Relaxed surfaces of RbNb4O10 (C2/m)

Miller indices refer to the conventional cell with roughly a = 13.2 Å, b = 7.6 Å, c = 10.7 Å, beta = 98.0°. A slab's termination, or an adsorbate's site, needn't be the most stable one. Unless it was free, the lattice is the bulk crystal's, which may come from another functional.

A (001) slab (8 Nb, 20 O and 2 Rb atoms, net moment 1.9 μB), relaxed in r2SCAN:
30
Lattice="7.6164 0 0 -3.8082 6.6595 0 0 0 26.8687" pbc="T T F"
O 0 0.008 7.909
Nb 0 0.013 9.623
O -0.001 1.758 10.4
O -2.304 5.797 10.41
O 2.304 5.796 10.41
Rb 3.809 2.213 11.039
O -1.321 3.675 12.192
O 1.321 3.675 12.192
O 0 5.963 12.212
Nb 0 2.288 12.266
Nb -1.861 5.518 12.277
Nb 1.862 5.518 12.277
O 1.588 0.925 12.562
O 6.028 0.925 12.562
O 3.808 4.782 12.561
O 0 1.878 14.308
O -2.22 5.735 14.307
O 2.22 5.734 14.307
Nb 1.946 1.142 14.592
Nb 5.669 1.142 14.592
Nb 3.808 4.371 14.603
O 3.808 0.697 14.656
O 2.487 2.985 14.676
O 5.129 2.984 14.677
Rb -0.001 4.446 15.829
O 1.504 0.863 16.459
O 6.113 0.863 16.459
O 3.809 4.902 16.469
Nb 3.808 6.647 17.246
O 3.809 6.651 18.96

A (101) slab (24 Nb, 60 O and 6 Rb atoms, net moment 1.6 μB), relaxed in r2SCAN:
90
Lattice="7.6164 0 0 0 17.683 0 0 0 28.4465" pbc="T T F"
O 3.731 15.509 7.819
O 6.286 7.98 8.088
O 1.587 8.231 8.372
Nb 7.534 9.194 9.01
O 0.661 3.227 9.142
Nb 3.806 14.489 9.197
O 5.409 13.441 9.346
O 2.35 13.282 9.364
O 3.939 6.931 9.549
O 6.365 10.683 9.467
Nb 5.831 7.362 9.826
O 1.323 10.55 9.786
Nb 2.147 7.398 9.936
Rb 3.917 3.828 9.996
O 6.44 5.537 10.036
O 1.635 5.635 10.291
Nb 0.226 4.238 10.468
O 0.153 7.923 10.502
O 3.907 11.287 10.582
Nb 5.876 12.094 10.621
Nb 1.937 11.958 10.726
O 3.795 15.488 10.815
O 0.056 12.529 10.947
O 5.239 8.625 11.235
O 2.634 8.543 11.39
O 6.507 3.119 11.502
Rb 0.01 15.501 11.637
Nb 3.976 9.81 11.972
O 1.288 3.617 12.063
O 5.395 13.591 12.134
O 2.232 13.584 12.187
O 5.595 11.093 12.42
O 2.329 11.047 12.555
Nb 3.793 14.882 12.667
Nb 0 2.481 12.927
O 1.262 1.062 13.11
Rb 0.127 9.244 13.069
O 6.17 1.11 13.299
O 2.44 16.078 13.351
O 5.074 16.076 13.425
O 4.085 9.2 13.835
O 0.078 12.185 13.786
Nb 5.802 12.594 13.898
Nb 1.94 12.627 13.958
O 3.872 13.455 14.12
O 7.553 16.687 14.327
Nb 1.868 17.515 14.488
Nb 5.623 17.549 14.549
O 7.34 3.259 14.612
O 3.73 0.275 14.66
O 6.351 14.067 15.022
O 5.254 11.35 15.147
O 1.368 14.065 15.095
O 2.546 11.397 15.337
Rb 3.682 3.215 15.377
Nb 3.808 9.979 15.519
Nb 0.016 15.261 15.78
O 1.479 1.413 15.891
O 5.83 1.367 16.026
O 1.576 16.558 16.259
O 6.03 16.552 16.312
O 2.52 8.842 16.384
Nb 7.449 2.65 16.475
Rb 3.799 14.641 16.81
O 4.918 9.34 16.944
O 1.174 3.917 17.057
O 6.186 3.834 17.211
O 3.753 17.614 17.5
O 0.013 14.654 17.631
Nb 1.872 0.501 17.721
Nb 5.549 0.365 17.826
O 7.518 1.173 17.864
O 3.655 4.536 17.944
Nb 3.583 8.222 17.978
O 2.173 6.824 18.156
O 4.985 6.923 18.411
Nb 1.662 5.061 18.511
Rb 7.507 8.632 18.45
Nb 5.594 5.098 18.621
O 2.485 1.91 18.661
O 7.486 5.529 18.898
O 5.059 1.777 18.98
O 6.015 16.702 19.1
O 1.458 16.861 19.083
Nb 0.002 15.653 19.25
O 3.148 9.233 19.305
Nb 3.891 3.266 19.436
O 2.221 4.228 20.075
O 5.139 4.48 20.358
O 0.077 14.633 20.627

A (101) slab (40 Nb, 100 O and 10 Rb atoms, net moment 5 μB), relaxed in r2SCAN:
150
Lattice="7.6164 0 0 0 17.683 0 0 0 36.7083" pbc="T T F"
O 3.953 15.596 7.88
O 6.574 7.941 8.063
O 1.843 8.204 8.389
Nb 0.181 9.178 9.002
Nb 4.044 14.543 9.23
O 5.654 13.499 9.324
O 0.814 3.125 9.442
O 6.627 10.708 9.387
O 2.59 13.328 9.359
O 4.183 6.879 9.55
Nb 6.082 7.334 9.792
O 1.572 10.562 9.771
Nb 2.398 7.359 9.955
O 6.678 5.522 10.129
Rb 4.156 3.804 10.333
O 1.87 5.61 10.394
O 0.392 7.917 10.5
O 4.155 11.34 10.53
Nb 6.139 12.106 10.542
Nb 0.44 4.251 10.689
Nb 2.185 11.978 10.699
O 0.303 12.573 10.896
O 4.03 15.514 10.871
O 5.485 8.658 11.115
O 2.89 8.532 11.364
Rb 0.257 15.506 11.674
O 6.698 3.256 11.829
Nb 4.245 9.824 11.893
O 5.633 13.622 12.128
O 2.485 13.585 12.19
O 1.508 3.669 12.304
O 5.878 11.116 12.328
O 2.595 11.034 12.523
Nb 4.04 14.875 12.708
Rb 0.393 9.185 13.141
Nb 0.222 2.559 13.201
O 1.508 1.123 13.314
O 2.659 16.088 13.399
O 6.43 1.131 13.508
O 5.286 16.087 13.512
O 4.483 9.215 13.707
O 0.334 12.163 13.74
Nb 6.065 12.57 13.829
Nb 2.2 12.571 13.929
O 4.119 13.404 14.12
O 0.163 16.667 14.431
Nb 2.123 17.492 14.566
Nb 5.867 17.509 14.69
O 3.953 0.259 14.805
O 0.014 3.259 14.915
O 6.592 14.015 15.001
O 5.529 11.289 15.077
O 1.611 14.005 15.082
O 2.779 11.294 15.327
Nb 4.111 9.954 15.405
Rb 3.813 3.201 15.821
Nb 0.263 15.16 15.789
O 2.864 8.428 15.86
O 1.618 1.273 16.132
O 6.027 1.26 16.221
O 1.858 16.449 16.299
O 6.245 16.431 16.437
Nb 7.61 2.525 16.77
O 4.982 9.268 16.928
Rb 4.047 14.424 16.896
O 5.093 6.39 17.437
Nb 3.74 7.724 17.388
O 6.239 3.677 17.509
O 1.254 3.662 17.62
O 0.373 14.481 17.608
O 2.342 6.373 17.679
O 3.915 17.475 17.703
Nb 2.017 0.185 17.835
Nb 5.764 0.178 17.962
O 0.074 1.009 18.121
O 3.734 4.215 18.588
Nb 5.661 5.046 18.747
Nb 1.791 5.039 18.873
O 7.51 5.432 19.005
O 1.466 16.534 19.03
O 2.554 1.562 19.088
O 3.435 8.425 19.1
O 5.185 1.546 19.199
Nb 0.068 15.182 19.321
O 6.332 16.517 19.271
Rb 7.377 8.483 19.813
O 6.442 13.638 19.78
Nb 3.814 2.699 19.938
O 5.18 6.475 20.271
O 1.95 6.458 20.409
O 5.398 3.963 20.488
O 2.19 3.95 20.576
O 0.944 14.479 20.848
Rb 7.611 2.022 20.888
Nb 3.545 7.746 20.92
Nb 7.313 12.953 21.303
O 1.029 11.613 21.381
O 2.197 8.901 21.627
O 5.896 11.618 21.631
O 4.832 8.891 21.707
O 3.794 1.964 21.793
O 7.471 4.964 21.903
Nb 5.557 5.397 22.019
Nb 1.685 5.414 22.142
O 3.645 6.24 22.277
O 7.306 9.502 22.588
Nb 1.608 10.336 22.779
Nb 5.36 10.336 22.879
O 3.474 10.744 22.968
O 6.942 13.691 23.002
O 4.995 4.093 23.2
O 6.139 6.82 23.196
O 1.149 6.819 23.309
O 2.301 4.101 23.394
Nb 3.586 2.665 23.508
Rb 3.415 13.721 23.568
Nb 7.385 8.031 24
O 1.213 11.873 24.185
O 2.3 1.555 24.405
O 5.547 11.791 24.381
O 1.324 9.321 24.518
O 5.792 9.284 24.581
Nb 7.179 13.083 24.816
O 4.727 1.967 24.88
Rb 3.551 7.4 25.035
O 0.918 14.375 25.344
O 5.94 14.248 25.593
O 7.394 7.393 25.838
O 3.505 10.333 25.813
Nb 3.368 0.973 26.019
Nb 1.623 10.928 26.009
Nb 5.286 10.8 26.167
O 7.269 11.567 26.178
O 3.416 14.99 26.208
O 1.938 17.297 26.314
Rb 7.268 1.419 26.376
O 4.747 17.385 26.579
Nb 1.411 15.548 26.753
O 2.237 12.345 26.937
Nb 5.342 15.572 26.917
O 7.241 16.028 27.158
O 2.994 2.099 27.267
O 1.218 9.579 27.349
O 4.798 12.199 27.322
O 5.77 9.408 27.384
Nb 7.381 8.364 27.478
Nb 3.627 13.729 27.706
O 1.965 14.702 28.319
O 4.85 14.965 28.645
O 7.472 7.311 28.828

A (201) slab (16 Nb, 40 O and 4 Rb atoms, net moment 4 μB), relaxed in r2SCAN:
60
Lattice="7.6164 0 0 -3.8082 13.1264 0 0 0 26.6044" pbc="T T F"
O 0 5.244 7.515
O -1.59 10.155 8.363
O 1.59 10.155 8.363
Rb 3.808 12.081 8.361
Nb 0 5.694 9.16
O 3.808 8.621 9.266
Nb 0 11.124 9.308
O -1.368 7.123 9.415
O 1.368 7.123 9.415
Nb -1.951 8.871 9.658
Nb 1.951 8.871 9.658
O -1.245 4.403 10.105
O 1.245 4.403 10.105
O -1.344 12.324 10.143
O 1.344 12.324 10.143
O 0 9.34 10.296
O 1.332 1.75 10.795
O 6.284 1.75 10.795
Nb 0 3.243 10.9
O 3.808 12.483 11.234
O -2.485 9.726 11.331
O 2.485 9.726 11.331
Nb 1.937 0.204 11.638
Nb 5.679 0.204 11.638
O 3.808 0.576 11.969
Nb 3.808 10.758 12.257
O 0 3.501 12.745
O -2.217 11.873 13.078
O 2.217 11.873 13.078
Rb 0 9.902 13.235
Rb 3.808 3.225 13.369
O 1.591 1.254 13.527
O 6.025 1.254 13.527
O 3.808 9.626 13.86
Nb 0 2.369 14.348
O 0 12.55 14.635
Nb -1.871 12.923 14.967
Nb 1.871 12.923 14.967
O 1.323 3.4 15.274
O 6.293 3.4 15.274
O 0 0.644 15.371
Nb 3.808 9.884 15.704
O -2.476 11.377 15.81
O 2.476 11.377 15.81
O 3.808 3.786 16.309
O 2.465 0.802 16.462
O 5.152 0.802 16.462
O 2.563 8.723 16.5
O 5.053 8.723 16.5
Nb 1.857 4.255 16.946
Nb 5.759 4.255 16.946
O 2.44 6.003 17.189
O 5.176 6.003 17.189
Nb 3.808 2.002 17.296
O 0 4.506 17.339
Nb 3.808 7.433 17.444
Rb 0 1.045 18.244
O 2.218 2.972 18.242
O 5.398 2.972 18.242
O 3.808 7.883 19.089
